Relaxed surfaces of MgCd3Te4 (P-43m)

Miller indices refer to the conventional cell with roughly a = 6.6 Å. A slab's termination, or an adsorbate's site, needn't be the most stable one. Unless it was free, the lattice is the bulk crystal's, which may come from another functional.

A (110) slab (9 Cd, 3 Mg and 12 Te atoms), relaxed in r2SCAN+rVV10 with the first 8 atoms held:
24
Lattice="6.5 0 0 0 9.1924 0 0 0 25.8952" pbc="T T F"
Mg 0 0 11.786
Te 4.892 2.273 11.786
Cd 0 4.596 11.786
Te 4.892 6.919 11.786
Te 1.608 0 14.06
Cd 3.25 2.298 14.084
Te 1.608 4.596 14.109
Cd 3.25 6.894 14.084
Te 4.754 2.316 6.978
Te 4.754 6.876 6.978
Mg 6.054 4.596 7.744
Cd 6.038 0 7.768
Cd 3.333 2.298 9.393
Cd 3.333 6.894 9.393
Te 1.657 4.596 9.5
Te 1.661 0 9.558
Te 4.947 2.31 16.34
Te 4.947 6.882 16.34
Cd 0.1 0 16.483
Mg 0.05 4.596 16.459
Cd 2.792 2.301 18.08
Cd 2.792 6.892 18.08
Te 1.456 4.596 18.841
Te 1.504 0 18.908

A (110) slab (9 Cd, 3 Mg and 12 Te atoms), relaxed in r2SCAN+rVV10:
24
Lattice="6.5 0 0 0 9.1924 0 0 0 28.1686" pbc="T T F"
Te 1.291 4.689 6.891
Cd 3.204 5.98 8.06
Te 4.663 2.462 9.187
Mg 0.14 4.456 9.334
Te 5.153 6.921 9.659
Cd 6.148 0.375 10.028
Cd 3.429 2.45 11.698
Te 1.626 4.623 11.744
Te 1.749 0.087 11.808
Cd 3.3 6.873 11.801
Mg 0.132 0.082 14.084
Te 4.963 2.325 14.084
Cd 0.04 4.672 14.084
Te 4.953 7.019 14.084
Te 1.749 0.087 16.361
Te 1.626 4.623 16.424
Cd 3.3 6.873 16.368
Cd 3.429 2.45 16.471
Cd 6.148 0.375 18.141
Te 5.153 6.921 18.509
Mg 0.14 4.456 18.834
Te 4.663 2.462 18.982
Cd 3.204 5.98 20.109
Te 1.291 4.689 21.278

A (110) slab (15 Cd, 5 Mg and 20 Te atoms), relaxed in r2SCAN+rVV10 with the first 16 atoms held:
40
Lattice="6.5 0 0 0 9.1924 0 0 0 35.0876" pbc="T T F"
Te 1.608 0 14.06
Cd 3.25 2.298 14.084
Te 1.608 4.596 14.109
Cd 3.25 6.894 14.084
Cd 0 0 16.382
Te 4.892 2.323 16.382
Mg 0 4.596 16.382
Te 4.892 6.87 16.382
Te 1.608 0 18.705
Cd 3.25 2.298 18.681
Te 1.608 4.596 18.656
Cd 3.25 6.894 18.681
Mg 0 0 20.979
Te 4.892 2.273 20.979
Cd 0 4.596 20.979
Te 4.892 6.919 20.979
Te 4.721 2.315 6.961
Te 4.721 6.877 6.961
Mg 6.016 4.596 7.74
Cd 6.004 0 7.764
Cd 3.286 2.297 9.367
Cd 3.286 6.895 9.367
Te 1.616 4.596 9.501
Te 1.619 0 9.564
Mg 6.479 0 11.818
Te 4.859 2.276 11.753
Cd 6.483 4.596 11.815
Te 4.859 6.916 11.753
Cd 3.229 2.299 23.244
Cd 3.229 6.894 23.244
Te 1.577 0 23.284
Te 1.574 4.596 23.335
Te 4.906 2.311 25.527
Te 4.906 6.881 25.527
Cd 0.052 0 25.701
Mg 0.006 4.596 25.68
Cd 2.759 2.3 27.277
Cd 2.759 6.893 27.277
Te 1.471 0 28.116
Te 1.429 4.596 28.051
